Relaxed crystal structures

Na3TlBi2 (I41/amd), relaxed in r2SCAN:
{"group": "I4_1/amd", "origin": 2, "cell": {"a": 4.912, "c": 28.011}, "sites": [["Na", "4a", 0, 0.75, 0.125], ["Na", "8e", 0, 0.25, 0.0381], ["Tl", "4b", 0, 0.25, 0.375], ["Bi", "8e", 0, 0.25, 0.1988]]}

NaHgTlBi (Pmmm), relaxed in r2SCAN:
{"group": "Pmmm", "cell": {"a": 5.036, "b": 4.541, "c": 4.792}, "sites": [["Na", "1a", 0, 0, 0], ["Bi", "1f", 0.5, 0.5, 0], ["Tl", "1g", 0, 0.5, 0.5], ["Hg", "1d", 0.5, 0, 0.5]]}

Na2Tl5Bi (I4/mmm), relaxed in r2SCAN:
{"group": "I4/mmm", "cell": {"a": 6.83, "c": 9.84}, "sites": [["Bi", "2a", 0, 0, 0], ["Tl", "2b", 0, 0, 0.5], ["Na", "4c", 0, 0.5, 0], ["Tl", "8f", 0.25, 0.25, 0.25]]}

Na2TlBi5 (I4/mmm), relaxed in r2SCAN:
{"group": "I4/mmm", "cell": {"a": 6.844, "c": 10.256}, "sites": [["Tl", "2a", 0, 0, 0], ["Bi", "2b", 0, 0, 0.5], ["Na", "4c", 0, 0.5, 0], ["Bi", "8f", 0.25, 0.25, 0.25]]}

Na3Tl4Bi3 (Cmmm), relaxed in r2SCAN:
{"group": "Cmmm", "cell": {"a": 4.645, "b": 25.623, "c": 4.972}, "sites": [["Na", "2a", 0, 0, 0], ["Bi", "2c", 0.5, 0, 0.5], ["Tl", "4i", 0, 0.4002, 0], ["Tl", "4j", 0, 0.096, 0.5], ["Na", "4i", 0, 0.1982, 0], ["Bi", "4j", 0, 0.2923, 0.5]]}

Na2Tl5In (I4/mmm), relaxed in r2SCAN:
{"group": "I4/mmm", "cell": {"a": 6.948, "c": 9.125}, "sites": [["In", "2a", 0, 0, 0], ["Tl", "2b", 0, 0, 0.5], ["Na", "4c", 0, 0.5, 0], ["Tl", "8f", 0.25, 0.25, 0.25]]}

NaTl2Bi (P42/mmc), relaxed in r2SCAN:
{"group": "P4_2/mmc", "cell": {"a": 5.504, "c": 7.92}, "sites": [["Bi", "2c", 0, 0.5, 0], ["Tl", "2d", 0, 0.5, 0.5], ["Tl", "2e", 0, 0, 0.25], ["Na", "2f", 0.5, 0.5, 0.25]]}

Na4Tl9Bi3 (Pm-3m), relaxed in r2SCAN:
{"group": "Pm-3m", "cell": {"a": 7.809}, "sites": [["Tl", "1a", 0, 0, 0], ["Bi", "3c", 0, 0.5, 0.5], ["Na", "1b", 0.5, 0.5, 0.5], ["Na", "3d", 0.5, 0, 0], ["Tl", "8g", 0.2478, 0.2478, 0.2478]]}

NaTl2In (Fm-3m), relaxed in r2SCAN:
{"group": "Fm-3m", "cell": {"a": 7.557}, "sites": [["In", "4a", 0, 0, 0], ["Na", "4b", 0.5, 0.5, 0.5], ["Tl", "8c", 0.25, 0.25, 0.25]]}
